Relaxed point defects in Sc2Mo3O12 (Pbcn)

Each is one defect in a periodic cell, named by the atoms that it adds and removes. Nearby atoms may have rearranged, and its site needn't be the most stable one. Unless it was free, the lattice is the bulk crystal's, which may come from another functional.

One interstitial Co atom (CoMo12O48Sc8, charge +1, atomic moments summing to 2 μB), loosely relaxed in r2SCAN:
69
Lattice="0 9.5919 0 0 0 9.6859 13.2955 0 0" pbc="T T T"
O 10.28 2.819 0.141
O 9.834 8.004 0.05
Sc 1.643 2.411 0.309
Sc 5.079 7.179 0.295
O 7.035 8.025 0.649
O 13.057 3.378 0.745
O 11.126 5.539 0.826
O 8.656 0.845 1.117
Mo 11.422 3.831 1.13
Mo 8.606 8.621 1.134
O 7.619 3.556 1.21
O 12.487 8.223 1.28
O 0.998 0.83 1.577
O 5.548 5.579 1.6
O 4.427 8.317 1.926
Co 10.151 1.832 1.99
O 2.335 3.469 1.996
Mo 6.693 4.497 2.392
Mo 13.118 9.409 2.402
O 8.946 8.11 2.774
O 11.741 0.866 2.943
O 11.066 3.485 2.881
O 7.83 5.471 3.305
O 5.84 3.424 3.494
Mo 4.709 8.569 3.647
Mo 1.908 3.79 3.673
O 0.601 8.573 3.734
O 1.666 5.521 3.924
O 4.735 0.704 3.987
O 0.414 2.919 4.031
O 6.261 7.856 4.073
Sc 8.209 7.149 4.498
Sc 11.755 2.413 4.567
O 3.417 7.807 4.574
O 3.183 3.191 4.727
O 9.799 1.783 4.932
O 10.103 6.419 4.938
Sc 5.057 2.407 5.149
Sc 1.521 7.235 5.145
O 7.014 1.688 5.583
O 12.866 6.61 5.614
O 8.558 8.874 5.613
O 11.546 4.054 5.767
Mo 8.581 1.003 5.958
O 12.483 1.127 5.988
Mo 11.359 5.8 5.995
O 7.498 6.113 6.136
O 5.528 4.043 6.395
O 1.286 8.83 6.53
O 2.182 6.126 6.801
O 4.427 1.39 6.881
Mo 0.042 0.243 7.258
Mo 6.698 5.027 7.256
O 8.921 1.241 7.677
O 10.959 6.122 7.679
O 7.909 3.968 8.004
O 12.195 8.786 8.09
O 0.767 1.365 8.406
Mo 1.927 5.78 8.509
O 5.875 5.976 8.482
Mo 4.764 0.964 8.551
O 4.818 8.807 8.696
O 2.018 4.039 8.758
O 6.332 1.63 9.03
O 0.329 6.352 8.991
Sc 8.255 2.392 9.284
Sc 11.708 7.169 9.321
O 3.163 6.565 9.492
O 3.494 1.6 9.601

One interstitial Co atom (CoMo12O48Sc8, charge -1), loosely relaxed in r2SCAN:
69
Lattice="0 9.5919 0 0 0 9.6859 13.2955 0 0" pbc="T T T"
Sc 1.657 2.46 0.302
Sc 5.111 7.187 0.294
O 9.954 7.856 0.313
O 10.136 3.08 0.419
O 12.88 2.838 0.636
O 7.105 7.805 0.725
O 8.498 0.704 0.882
O 11.763 5.509 1.045
O 12.728 8.48 1.09
O 7.386 3.581 1.188
Mo 8.613 8.573 1.206
Mo 11.459 3.794 1.413
O 2.477 3.748 1.735
O 5.423 5.626 1.679
O 1.379 0.951 1.859
O 4.436 8.347 1.898
Co 13.29 2.385 2.411
Mo 6.642 4.59 2.419
Mo 13.294 9.482 2.418
O 8.863 8.34 2.937
O 11.907 0.944 2.975
O 10.809 3.734 3.104
O 7.863 5.619 3.165
Mo 1.826 3.792 3.425
O 5.895 3.578 3.647
Mo 4.68 8.568 3.632
O 0.568 8.483 3.748
O 1.509 5.501 3.805
O 4.779 0.697 3.972
O 6.193 7.807 4.11
O 0.411 2.817 4.191
O 3.152 3.086 4.419
Sc 11.634 2.452 4.536
Sc 8.184 7.182 4.542
O 3.342 7.832 4.512
O 9.754 1.642 4.985
Sc 4.951 2.435 5.127
O 10.048 6.476 5.112
Sc 1.458 7.15 5.096
O 6.967 1.733 5.616
O 12.847 6.477 5.696
O 8.386 8.832 5.794
O 11.393 4.022 5.905
Mo 8.503 0.99 6.03
O 7.385 5.984 6.041
O 12.44 1.173 6.076
Mo 11.303 5.763 6.129
O 5.394 3.972 6.518
O 1.192 8.746 6.463
O 2.309 6.087 6.695
O 4.365 1.332 6.817
Mo 0.003 0.189 7.26
Mo 6.646 4.963 7.262
O 8.915 1.317 7.716
O 10.977 6.076 7.835
O 7.9 3.971 8.002
O 12.117 8.733 8.055
O 0.852 1.179 8.446
Mo 1.993 5.764 8.401
Mo 4.783 0.995 8.5
O 5.903 5.979 8.486
O 1.929 4.021 8.617
O 4.909 8.836 8.729
O 0.44 6.454 8.841
O 6.319 1.739 8.909
Sc 8.335 2.435 9.399
O 3.242 6.491 9.417
Sc 11.832 7.148 9.429
O 3.536 1.643 9.551

One interstitial Co atom (CoMo12O48Sc8, atomic moments summing to 1 μB), loosely relaxed in r2SCAN:
69
Lattice="0 9.5919 0 0 0 9.6859 13.2955 0 0" pbc="T T T"
O 10.181 3.089 0.159
O 9.788 7.811 0.193
Sc 5.042 7.16 0.317
Sc 1.706 2.422 0.377
O 6.974 7.926 0.742
O 8.553 0.738 0.872
O 11.574 5.493 0.859
O 12.96 2.922 1.062
O 12.432 8.501 1.104
O 7.445 3.521 1.198
Mo 11.385 3.785 1.237
Mo 8.543 8.594 1.164
O 5.46 5.57 1.624
O 1.368 0.779 1.732
O 2.554 3.714 1.811
O 4.337 8.261 1.959
Mo 6.663 4.547 2.399
Mo 0.001 9.306 2.407
Co 0.394 2.052 2.807
O 10.889 3.577 2.906
O 8.855 8.321 2.875
O 7.873 5.584 3.148
O 12.151 0.859 3.283
Mo 2.002 3.829 3.518
O 5.879 3.561 3.627
O 0.691 8.229 3.589
Mo 4.684 8.581 3.658
O 1.814 5.578 3.845
O 4.807 0.729 3.909
O 0.258 3.341 4.108
O 6.214 7.827 4.088
Sc 8.184 7.177 4.497
Sc 11.653 2.467 4.614
O 3.157 3.055 4.595
O 3.405 7.922 4.671
O 10.109 6.546 4.943
O 9.79 1.65 4.959
Sc 5.047 2.395 5.144
Sc 1.544 7.126 5.155
O 7.002 1.705 5.606
O 12.894 6.427 5.629
O 11.262 4.066 5.848
O 8.445 8.82 5.757
Mo 8.547 0.97 6.004
Mo 11.297 5.818 6.021
O 7.428 5.988 6.03
O 12.548 1.361 6.126
O 5.409 3.98 6.498
O 1.147 8.799 6.456
O 4.383 1.276 6.792
O 2.261 6.058 6.802
Mo 6.635 4.999 7.249
Mo 0.011 0.264 7.287
O 8.95 1.293 7.688
O 10.922 6.189 7.7
O 7.848 3.979 8.019
O 12.055 8.845 8.009
Mo 4.759 0.96 8.484
O 0.838 1.195 8.538
Mo 1.877 5.775 8.497
O 5.868 6.028 8.451
O 1.684 4.042 8.759
O 4.757 8.812 8.755
O 6.339 1.622 8.876
O 0.365 6.587 8.886
Sc 8.266 2.395 9.334
Sc 11.695 7.232 9.322
O 3.555 1.726 9.516
O 3.162 6.419 9.513

One interstitial Co atom (CoMo12O48Sc8, charge +2, atomic moments summing to 2.9 μB), loosely relaxed in r2SCAN:
69
Lattice="0 9.5919 0 0 0 9.6859 13.2955 0 0" pbc="T T T"
O 9.83 7.885 0.167
Sc 1.659 2.385 0.288
Sc 5.083 7.178 0.357
O 12.996 3.148 0.734
O 7.055 8.101 0.686
O 11.407 5.507 0.894
Mo 11.402 3.77 1.006
O 8.819 0.865 1.152
Mo 8.637 8.618 1.202
O 12.498 8.312 1.253
O 5.832 5.428 1.387
O 1.214 0.775 1.573
O 7.911 3.274 1.591
O 2.275 3.515 1.966
O 4.485 8.101 2.109
Mo 0.04 9.346 2.402
Mo 6.798 4.447 2.462
Co 9.214 2.125 2.583
O 10.81 3.239 2.651
O 8.891 8.138 2.857
O 12.129 0.793 3.181
O 7.826 5.494 3.406
O 5.77 3.54 3.547
Mo 1.9 3.845 3.648
O 0.854 8.36 3.605
Mo 4.761 8.568 3.788
O 4.775 0.735 3.935
O 1.935 5.574 3.924
O 0.279 3.22 4.003
O 6.32 7.91 4.287
O 9.618 1.74 4.466
Sc 11.769 2.392 4.48
Sc 8.242 7.163 4.638
O 3.079 3.064 4.709
O 3.5 7.901 4.807
O 10.185 6.616 5.027
Sc 4.956 2.405 5.162
Sc 1.587 7.211 5.198
O 6.97 1.661 5.477
O 11.268 4.032 5.629
O 12.977 6.366 5.568
O 8.563 8.931 5.743
Mo 8.558 1.077 5.817
Mo 11.387 5.764 5.991
O 12.298 1.272 6.083
O 7.607 6.004 6.215
O 5.53 4.002 6.439
O 1.071 8.862 6.422
O 4.517 1.301 6.876
O 2.295 6.202 6.9
Mo 13.212 0.288 7.255
Mo 6.618 5.064 7.324
O 8.998 1.57 7.45
O 11.107 6.047 7.708
O 12.074 8.84 8.101
O 5.707 6.158 8.333
O 0.78 1.31 8.399
O 7.687 4.096 8.366
Mo 4.82 0.975 8.578
Mo 1.964 5.804 8.58
O 1.898 4.055 8.758
O 4.732 8.84 8.855
O 6.441 1.551 9.042
O 0.405 6.499 9.016
Sc 8.306 2.398 9.249
Sc 11.772 7.194 9.346
O 10.276 3.069 9.541
O 3.59 1.764 9.552
O 3.207 6.457 9.652

One interstitial Co atom (CoMo12O48Sc8, charge +4, atomic moments summing to 2.9 μB), loosely relaxed in r2SCAN:
69
Lattice="0 9.5919 0 0 0 9.6859 13.2955 0 0" pbc="T T T"
O 9.822 7.791 0.113
Sc 1.696 2.445 0.231
Sc 5.137 7.097 0.352
O 7.084 8.095 0.632
O 13.068 3.376 0.72
O 11.308 5.585 0.76
Mo 11.447 3.884 0.953
Mo 8.671 8.475 1.202
O 9.021 0.75 1.28
O 12.355 8.335 1.266
O 6.155 5.265 1.405
O 0.809 0.922 1.574
O 8.292 3.041 1.797
O 2.295 3.483 1.972
O 4.59 8.083 2.071
Co 9.739 1.94 2.436
Mo 12.917 9.536 2.375
Mo 6.997 4.251 2.545
O 10.792 3.441 2.672
O 11.374 1.01 2.826
O 8.858 7.863 2.809
O 5.848 3.368 3.5
Mo 1.857 3.815 3.635
O 7.873 5.3 3.612
O 0.363 8.718 3.713
Mo 4.721 8.529 3.771
O 0.264 3.029 3.918
O 1.713 5.541 3.896
O 4.729 0.688 3.976
O 9.573 1.841 4.402
O 6.228 7.825 4.382
Sc 11.726 2.503 4.561
O 3.338 7.867 4.619
O 3.087 3.149 4.714
Sc 8.139 7.109 4.698
O 10.123 6.63 4.976
Sc 1.465 7.259 5.139
Sc 4.93 2.367 5.186
O 6.944 1.59 5.467
O 12.88 6.448 5.516
O 8.62 8.954 5.595
O 11.223 4.062 5.664
Mo 8.554 1.085 5.761
O 12.301 1.225 5.964
Mo 11.315 5.823 5.962
O 5.673 3.948 6.402
O 7.681 6.023 6.359
O 1.101 8.887 6.438
O 2.197 6.249 6.82
O 4.602 1.328 6.976
Mo 13.239 0.344 7.214
O 8.985 1.515 7.424
Mo 6.696 4.984 7.378
O 11.031 6.143 7.664
O 12.092 8.936 8.099
O 0.769 1.413 8.338
O 7.776 4.018 8.438
O 5.715 5.995 8.397
Mo 1.971 5.844 8.52
Mo 4.869 0.931 8.666
O 1.969 4.089 8.721
O 4.846 8.786 8.863
O 0.406 6.501 9.025
O 6.479 1.532 9.213
Sc 8.359 2.312 9.231
Sc 11.802 7.247 9.224
O 3.566 1.629 9.624
O 10.374 2.967 9.594
O 3.231 6.525 9.551
